Relaxed structures: Ia-3 Gd2O3(110) on I-42d ZnSiAs2(110)

2 cells of Gd2O3(110) on 4 of ZnSiAs2(110), with [001] along [001]; the film is strained by +4.4% and +1.7% in the plane and −1.9% along its normal. The learned potential PET-MAD placed the film on the substrate, for up to three pairs of terminations. DFT then relaxed up to 6 Å on each side of the interface, with the rest of the substrate held and the rest of the film rigid, and the same atoms of each slab alone.

The interface (96 As, 80 Gd, 120 O, 48 Si and 48 Zn atoms), relaxed in r2SCAN+rVV10:
392
Lattice="-8.8246 6.4012 0 -9.2866 -12.8024 0 0 0 53.76" pbc="T T F"
As -14.651 -8.861 6.523
As -7.917 -8.861 6.523
As -10.008 -2.459 6.523
As -3.274 -2.459 6.523
As -12.386 -5.805 6.827
As -5.652 -5.805 6.827
As -7.743 0.596 6.827
As -1.009 0.596 6.827
Zn -9.992 -9.789 7.322
Si -14.457 -6.778 7.344
Si -7.723 -6.778 7.344
Zn -12.082 -3.388 7.322
Zn -5.348 -3.388 7.322
Si -9.814 -0.377 7.344
Si -3.08 -0.377 7.344
Zn -7.439 3.013 7.322
Zn -13.757 -9.53 8.766
Zn -7.023 -9.53 8.766
As -15.84 -5.607 8.818
As -9.106 -5.607 8.818
Zn -9.114 -3.129 8.766
Zn -2.38 -3.129 8.766
As -11.197 0.794 8.818
As -4.463 0.794 8.818
Si -18.076 -6.414 8.854
Si -11.342 -6.414 8.854
Si -13.432 -0.013 8.854
Si -6.698 -0.013 8.854
As -11.429 -8.779 8.96
As -13.52 -2.378 8.96
As -6.786 -2.377 8.96
As -8.876 4.024 8.96
As -10.335 -11.985 10.812
As -12.426 -5.583 10.812
As -5.692 -5.583 10.812
As -7.783 0.818 10.812
Si -10.335 -9.62 10.873
As -8.097 -8.841 10.889
Zn -14.727 -6.393 10.877
Zn -7.993 -6.393 10.877
Si -12.426 -3.218 10.873
Si -5.692 -3.218 10.873
As -10.187 -2.44 10.889
As -3.454 -2.44 10.889
Zn -10.083 0.008 10.877
Zn -3.349 0.008 10.877
Si -7.782 3.183 10.873
As -5.544 3.961 10.889
Si -6.965 -9.602 12.836
As -11.464 -8.842 12.786
Zn -11.377 -6.401 12.836
Zn -4.643 -6.401 12.836
Si -9.056 -3.201 12.836
Si -2.322 -3.201 12.836
As -13.555 -2.441 12.786
As -6.821 -2.441 12.786
Zn -6.734 0 12.836
Zn 0 0 12.836
Si -4.412 3.201 12.836
As -8.912 3.96 12.786
As -15.818 -5.561 12.886
As -9.084 -5.561 12.886
As -11.175 0.841 12.886
As -4.441 0.841 12.886
Zn -10.332 -9.602 14.813
As -14.773 -8.761 14.763
As -8.039 -8.761 14.763
Si -14.744 -6.401 14.813
Si -8.01 -6.401 14.813
Zn -12.423 -3.201 14.813
Zn -5.689 -3.201 14.813
As -10.129 -2.36 14.763
As -3.395 -2.36 14.763
Si -10.101 0 14.813
Si -3.367 0 14.813
Zn -7.779 3.201 14.813
As -12.51 -5.641 14.863
As -5.776 -5.641 14.863
As -7.866 0.76 14.863
As -1.132 0.76 14.863
As -15.877 -5.641 16.74
As -9.143 -5.641 16.74
As -11.233 0.76 16.74
As -4.499 0.76 16.74
Zn -6.965 -9.602 16.79
As -11.406 -8.761 16.84
Si -11.377 -6.401 16.79
Si -4.643 -6.401 16.79
Zn -9.056 -3.201 16.79
Zn -2.322 -3.201 16.79
As -13.496 -2.36 16.84
As -6.762 -2.36 16.84
Si -6.734 0 16.79
Si 0 0 16.79
Zn -4.412 3.201 16.79
As -8.853 4.041 16.84
As -10.36 -11.962 18.717
As -12.451 -5.561 18.717
As -5.717 -5.561 18.717
As -7.808 0.84 18.717
Si -10.332 -9.602 18.767
As -8.097 -8.842 18.817
Zn -14.744 -6.401 18.767
Zn -8.01 -6.401 18.767
Si -12.423 -3.201 18.767
Si -5.689 -3.201 18.767
As -10.188 -2.441 18.817
As -3.454 -2.441 18.817
Zn -10.101 0 18.767
Zn -3.367 0 18.767
Si -7.779 3.201 18.767
As -5.545 3.96 18.817
Si -6.965 -9.602 20.744
As -11.464 -8.842 20.694
Zn -11.377 -6.401 20.744
Zn -4.643 -6.401 20.744
Si -9.056 -3.201 20.744
Si -2.322 -3.201 20.744
As -13.555 -2.441 20.694
As -6.821 -2.441 20.694
Zn -6.734 0 20.744
Zn 0 0 20.744
Si -4.412 3.201 20.744
As -8.912 3.96 20.694
As -15.818 -5.561 20.794
As -9.084 -5.561 20.794
As -11.175 0.841 20.794
As -4.441 0.841 20.794
Zn -10.332 -9.602 22.721
As -14.773 -8.761 22.671
As -8.039 -8.761 22.671
Si -14.744 -6.401 22.721
Si -8.01 -6.401 22.721
Zn -12.423 -3.201 22.721
Zn -5.689 -3.201 22.721
As -10.129 -2.36 22.671
As -3.395 -2.36 22.671
Si -10.101 0 22.721
Si -3.367 0 22.721
Zn -7.779 3.201 22.721
As -12.51 -5.641 22.771
As -5.776 -5.641 22.771
As -7.866 0.76 22.771
As -1.132 0.76 22.771
As -15.901 -5.633 24.618
As -9.162 -5.603 24.608
As -4.533 0.763 24.647
Zn -13.649 -9.598 24.66
As -11.379 -8.749 24.737
Si -11.384 -6.384 24.712
Zn -15.778 -3.197 24.707
Zn -2.343 -3.18 24.75
As -13.483 -2.365 24.743
As -6.758 -2.365 24.718
Si -13.455 -0.002 24.668
Si -6.771 -0.018 24.706
Si -0.021 -0.009 24.705
As -11.232 0.761 24.667
As -8.866 4.035 24.714
Zn -9.082 -3.159 24.755
As -5.768 -5.508 26.533
As -10.393 -11.97 26.638
Si -10.259 -9.603 26.625
Zn -8.045 -6.431 26.567
Si -5.651 -3.136 26.65
As -7.89 0.804 26.626
Si -7.745 3.142 26.58
As -14.83 -8.75 26.682
Zn -14.795 -6.256 26.672
As -12.456 -5.57 26.676
Si -12.43 -3.189 26.698
Zn -3.426 0.036 26.683
As -8.047 -8.843 26.752
Zn -10.218 -0.029 26.763
As -10.175 -2.479 26.851
As -3.391 -2.41 26.867
Zn -13.173 -0.121 28.148
Si -4.181 2.888 28.129
Zn -8.68 6.293 28.543
As -11.385 -8.97 28.609
Zn -11.134 -6.481 28.563
As -6.805 -2.46 28.55
As -8.706 3.835 28.562
As -8.873 -5.75 28.677
As -15.786 -5.545 28.731
Si -8.92 -3.471 28.656
Si -15.824 -3.27 28.724
As -13.561 -2.464 28.661
Zn -6.863 -0.002 28.717
Si -10.901 3.068 28.687
As -4.561 0.807 28.817
As -11.148 0.799 28.933
O -7.636 -9.118 30.17
O -9.448 -3 30.153
O -2.512 -2.765 30.185
O -11.644 -6.103 30.433
O -0.521 0.121 30.38
Gd -4.807 -3.474 30.538
Gd -13.836 -6.643 30.595
O -7.551 0.444 30.55
Gd -6.882 2.675 30.747
Gd -7.118 -6.81 30.77
Gd -11.747 -3.759 30.769
Gd -2.68 -0.438 30.815
Gd -9.803 -10.472 30.869
Gd -9.528 -0.754 30.933
O -15.636 -7.982 31.075
O -6.574 -4.712 31.116
O -13.747 -4.601 31.347
O -11.552 -1.653 31.31
O -4.739 -1.466 31.284
O -2.551 1.666 31.272
Gd -8.139 5.61 32.163
O -5.807 -7.716 32.345
O -3.932 -4.403 32.343
Gd -8.375 -3.972 32.251
O -13.023 -7.637 32.415
O -8.496 -6.416 32.409
Gd -6.277 -0.343 32.446
O -5.569 1.886 32.373
O -8.297 3.19 32.384
O -8.427 -11.219 32.541
Gd -10.856 -6.769 32.472
Gd -15.295 -3.546 32.486
Gd -10.617 2.843 32.502
O -10.459 -9.031 32.566
O -10.627 -4.382 32.638
O -8.238 -1.673 32.591
O -10.256 0.58 32.626
O -1.635 -1.218 32.656
Gd -12.492 -0.318 32.735
Gd -12.752 -9.887 32.774
O -16.276 -7.515 34.134
O -14.064 -4.571 34.106
O -7.214 -4.324 34.139
O -4.988 -1.387 34.107
Gd -7.026 -6.741 34.17
Gd -6.816 2.875 34.152
Gd -4.92 -3.705 34.343
O -11.427 -1.633 34.331
O -2.363 1.567 34.324
Gd -9.559 -10.145 34.353
O -7.457 -9.043 34.444
Gd -13.986 -6.915 34.368
Gd -9.332 -0.55 34.382
O -7.237 0.549 34.435
O -11.707 -6.321 34.576
Gd -11.84 -3.938 34.572
O -2.639 -3.155 34.568
Gd -2.79 -0.738 34.585
O -13.959 -9.262 34.701
O -4.881 -6.06 34.665
Gd -15.2 -3.962 35.996
Gd -6.145 -0.761 35.996
O -10.666 -9.022 36.062
O -8.176 -6.347 36.062
O -10.435 0.58 36.062
O -7.945 3.255 36.062
O -8.611 -11.226 36.17
Gd -12.629 -10.354 36.223
Gd -17.082 -7.125 36.219
Gd -8.027 -3.924 36.219
O -8.38 -1.624 36.17
Gd -12.398 -0.752 36.223
O -10.333 -4.299 36.267
O -1.278 -1.098 36.267
Gd -10.447 -6.718 36.443
O -14.854 -6.225 36.377
O -13.074 -3.017 36.381
O -5.799 -3.025 36.377
O -4.018 0.184 36.381
Gd -10.216 2.884 36.443
O -5.015 -6.258 37.773
O -4.784 3.344 37.773
Gd -9.428 -9.898 37.858
O -7.122 -9.282 37.863
Gd -9.197 -0.296 37.858
O -6.891 0.32 37.863
O -12.054 -6.089 37.979
O -2.999 -2.889 37.979
Gd -7.255 -6.938 38.08
Gd -11.669 -3.739 38.078
Gd -2.614 -0.538 38.078
Gd -7.024 2.663 38.08
O -11.513 -10.987 38.18
O -11.282 -1.385 38.18
Gd -14.14 -7.179 38.3
O -7.39 -4.594 38.296
Gd -5.084 -3.978 38.3
O -7.159 5.008 38.296
O -9.497 -7.617 38.386
O -9.266 1.985 38.386
Gd -12.888 -0.756 39.715
Gd -3.833 2.444 39.715
O -8.716 -10.851 39.782
O -10.266 -4.457 39.777
O -1.21 -1.256 39.777
O -8.485 -1.249 39.782
Gd -10.941 -6.724 39.935
Gd -15.311 -3.551 39.941
O -13.008 -3.175 39.891
Gd -6.256 -0.35 39.941
O -3.952 0.026 39.891
Gd -10.71 2.878 39.935
O -14.959 -5.85 39.988
O -5.903 -2.649 39.988
O -12.901 -8.055 40.097
O -6.339 -7.528 40.096
O -3.845 -4.855 40.097
O -6.108 2.074 40.096
Gd -17.195 -6.713 40.163
Gd -8.139 -3.513 40.163
O -9.651 -7.803 41.491
O -9.42 1.798 41.491
O -11.845 -10.722 41.573
Gd -11.477 -3.529 41.569
O -11.614 -1.121 41.573
Gd -2.422 -0.329 41.569
O -7.043 -4.832 41.705
O -6.812 4.769 41.705
Gd -9.581 -10.137 41.796
Gd -13.989 -6.939 41.796
Gd -4.934 -3.738 41.796
Gd -9.35 -0.535 41.796
O -11.884 -5.842 41.886
O -2.828 -2.642 41.886
O -7.315 -9.555 42.021
Gd -7.451 -7.146 42.022
O -7.084 0.047 42.021
Gd -7.22 2.456 42.022
O -9.509 -12.474 42.102
O -9.278 -2.872 42.102
Gd -10.771 -7.174 43.381
O -15.105 -5.791 43.434
O -12.644 -3.141 43.436
O -6.049 -2.59 43.434
O -3.589 0.06 43.436
Gd -10.54 2.428 43.381
Gd -12.689 -10.32 43.578
O -13.056 -8.051 43.559
O -5.908 -7.51 43.63
O -4 -4.85 43.559
Gd -8.002 -3.985 43.592
Gd -12.458 -0.719 43.578
O -5.677 2.092 43.63
Gd -7.771 5.617 43.592
O -8.659 -6.224 43.738
O -8.428 3.378 43.738
O -10.422 -9.446 43.781
Gd -14.853 -3.484 43.775
Gd -5.798 -0.284 43.775
O -10.191 0.155 43.781
O -11.604 -6.027 45.123
O -9.508 -3.131 45.128
O -2.548 -2.826 45.123
O -0.452 0.069 45.128
Gd -13.912 -6.682 45.229
Gd -4.857 -3.481 45.229
O -7.65 -9.228 45.342
O -7.419 0.374 45.342
O -15.933 -7.776 45.509
Gd -7.223 -6.864 45.534
O -6.878 -4.575 45.509
Gd -11.718 -3.73 45.493
Gd -2.662 -0.529 45.493
Gd -6.992 2.738 45.534
O -11.811 -1.388 45.639
O -2.756 1.812 45.639
Gd -9.719 -10.361 45.747
Gd -9.488 -0.759 45.747
O -13.968 -4.391 45.806
O -4.912 -1.19 45.806
O -8.766 -6.275 46.921
Gd -8.642 -3.972 46.932
O -8.535 3.327 46.921
Gd -8.411 5.63 46.932
O -13.117 -7.66 47.015
O -4.061 -4.46 47.015
O -5.718 -7.738 47.072
Gd -10.887 -6.695 47.066
Gd -15.418 -3.469 47.066
Gd -6.362 -0.268 47.066
O -5.487 1.864 47.072
Gd -10.656 2.907 47.066
Gd -12.811 -9.733 47.224
O -10.692 -9.02 47.169
O -17.033 -4.978 47.228
O -7.978 -1.777 47.228
Gd -12.58 -0.131 47.224
O -10.461 0.581 47.169
O -10.798 -4.428 47.359
O -1.742 -1.227 47.359

The strained slab of Ia-3 Gd2O3(110) alone (80 Gd and 120 O atoms), relaxed in r2SCAN+rVV10:
200
Lattice="-8.8246 6.4012 0 -9.2866 -12.8024 0 0 0 30.24" pbc="T T F"
O -9.505 -3.038 6.594
O -0.45 0.163 6.594
O -11.613 -6.076 6.665
O -2.558 -2.875 6.665
Gd -13.777 -6.574 6.804
Gd -4.722 -3.373 6.804
O -7.968 -9.033 6.885
O -7.737 0.569 6.885
O -15.715 -7.895 6.963
Gd -7.238 -6.94 6.992
O -6.659 -4.694 6.963
Gd -11.585 -3.732 6.971
Gd -2.529 -0.532 6.971
Gd -7.006 2.662 6.992
Gd -9.744 -10.468 7.123
Gd -9.513 -0.866 7.123
O -13.91 -4.489 7.233
O -11.766 -1.48 7.179
O -4.854 -1.289 7.233
O -2.71 1.721 7.179
Gd -8.375 -3.944 8.302
Gd -8.144 5.658 8.302
O -5.878 -7.634 8.492
O -5.647 1.967 8.492
O -13.1 -7.596 8.563
O -8.55 -6.334 8.581
O -4.045 -4.395 8.563
Gd -15.397 -3.489 8.579
Gd -6.341 -0.288 8.579
O -8.319 3.268 8.581
Gd -10.877 -6.755 8.66
Gd -10.646 2.847 8.66
O -8.486 -11.245 8.796
O -10.579 -9.051 8.768
O -8.255 -1.643 8.796
O -10.348 0.551 8.768
Gd -12.758 -9.914 8.881
O -10.688 -4.352 8.856
O -1.632 -1.151 8.856
Gd -12.527 -0.312 8.881
O -14.085 -4.574 10.23
O -5.029 -1.373 10.23
O -16.266 -7.509 10.306
O -7.21 -4.309 10.306
Gd -7.061 -6.687 10.351
Gd -6.83 2.915 10.351
Gd -9.596 -10.115 10.543
O -11.47 -1.623 10.456
Gd -9.365 -0.513 10.543
O -2.415 1.577 10.456
O -7.499 -9.01 10.608
Gd -14.01 -6.897 10.56
Gd -4.955 -3.697 10.56
O -7.268 0.591 10.608
O -13.971 -9.262 10.841
O -11.744 -6.316 10.756
O -4.915 -6.061 10.841
Gd -11.889 -3.927 10.753
O -2.688 -3.115 10.756
Gd -2.833 -0.727 10.753
O -10.703 -8.996 12.225
O -8.213 -6.32 12.225
Gd -15.237 -3.935 12.159
Gd -6.182 -0.735 12.159
O -10.472 0.606 12.225
O -7.982 3.281 12.225
O -8.648 -11.2 12.333
O -8.417 -1.598 12.333
Gd -12.666 -10.327 12.387
Gd -17.119 -7.098 12.382
O -10.37 -4.273 12.43
Gd -8.064 -3.898 12.382
O -1.315 -1.072 12.43
Gd -12.435 -0.726 12.387
O -14.891 -6.199 12.54
O -13.111 -2.991 12.544
O -5.836 -2.999 12.54
O -4.055 0.21 12.544
Gd -10.483 -6.692 12.606
Gd -10.252 2.91 12.606
O -5.051 -6.232 13.936
O -4.821 3.37 13.936
Gd -9.465 -9.872 14.021
O -7.159 -9.256 14.026
Gd -9.234 -0.27 14.021
O -6.928 0.346 14.026
O -12.091 -6.063 14.142
O -3.035 -2.862 14.142
Gd -7.292 -6.912 14.243
Gd -11.706 -3.712 14.241
Gd -2.651 -0.512 14.241
Gd -7.061 2.69 14.243
O -11.55 -10.961 14.343
O -11.319 -1.359 14.343
O -9.534 -7.591 14.549
Gd -14.177 -7.152 14.463
O -7.427 -4.568 14.459
Gd -5.121 -3.952 14.463
O -9.303 2.011 14.549
O -7.196 5.034 14.459
O -8.753 -10.824 15.945
O -10.303 -4.431 15.94
O -8.522 -1.222 15.945
O -1.247 -1.23 15.94
Gd -12.925 -0.73 15.879
Gd -3.87 2.47 15.879
Gd -10.978 -6.698 16.098
Gd -15.348 -3.524 16.104
O -13.045 -3.148 16.054
Gd -6.292 -0.324 16.104
O -3.989 0.052 16.054
Gd -10.747 2.904 16.098
O -14.996 -5.824 16.151
O -5.94 -2.623 16.151
O -12.938 -8.029 16.26
O -6.376 -7.502 16.259
Gd -17.232 -6.687 16.326
O -3.882 -4.828 16.26
Gd -8.176 -3.487 16.326
O -6.145 2.1 16.259
O -11.882 -10.696 17.736
O -9.688 -7.777 17.654
Gd -11.514 -3.503 17.732
O -11.651 -1.094 17.736
Gd -2.459 -0.303 17.732
O -9.457 1.824 17.654
O -7.079 -4.806 17.868
O -6.848 4.796 17.868
Gd -9.618 -10.111 17.959
Gd -14.026 -6.912 17.96
O -11.921 -5.816 18.049
Gd -4.971 -3.712 17.96
O -2.865 -2.615 18.049
Gd -9.387 -0.509 17.959
O -7.352 -9.529 18.184
Gd -7.488 -7.12 18.185
O -7.121 0.073 18.184
Gd -7.257 2.482 18.185
O -9.546 -12.448 18.265
O -9.315 -2.846 18.265
Gd -10.807 -7.148 19.544
Gd -10.576 2.454 19.544
O -15.141 -5.765 19.597
O -12.681 -3.114 19.599
O -6.086 -2.564 19.597
O -3.626 0.086 19.599
Gd -12.726 -10.294 19.741
O -13.093 -8.025 19.722
O -4.037 -4.824 19.722
Gd -12.495 -0.692 19.741
O -5.945 -7.484 19.793
Gd -8.038 -3.959 19.755
O -5.714 2.118 19.793
Gd -7.807 5.643 19.755
O -10.459 -9.42 19.944
O -8.696 -6.198 19.902
Gd -14.89 -3.458 19.938
Gd -5.835 -0.258 19.938
O -10.228 0.182 19.944
O -8.465 3.404 19.902
O -11.641 -6.001 21.287
O -9.545 -3.105 21.291
O -2.585 -2.8 21.287
O -0.489 0.095 21.291
Gd -13.949 -6.655 21.392
Gd -4.893 -3.455 21.392
O -7.687 -9.201 21.506
O -7.456 0.4 21.506
O -15.97 -7.749 21.672
Gd -7.26 -6.838 21.697
O -6.915 -4.549 21.672
Gd -11.755 -3.704 21.656
Gd -2.699 -0.503 21.656
Gd -7.029 2.764 21.697
O -11.848 -1.362 21.803
O -2.792 1.839 21.803
Gd -9.756 -10.335 21.91
Gd -9.525 -0.733 21.91
O -14.005 -4.365 21.97
O -4.949 -1.164 21.97
O -8.803 -6.249 23.085
Gd -8.679 -3.946 23.096
O -8.572 3.353 23.085
Gd -8.448 5.656 23.096
O -5.755 -7.712 23.235
O -13.154 -7.634 23.178
Gd -10.924 -6.669 23.229
O -4.098 -4.434 23.178
Gd -15.455 -3.442 23.229
Gd -6.399 -0.242 23.229
O -5.524 1.89 23.235
Gd -10.693 2.933 23.229
O -10.729 -8.994 23.332
O -10.498 0.608 23.332
O -8.245 -11.353 23.391
Gd -12.848 -9.706 23.387
O -8.014 -1.751 23.391
Gd -12.617 -0.105 23.387
O -10.835 -4.401 23.523
O -1.779 -1.201 23.523
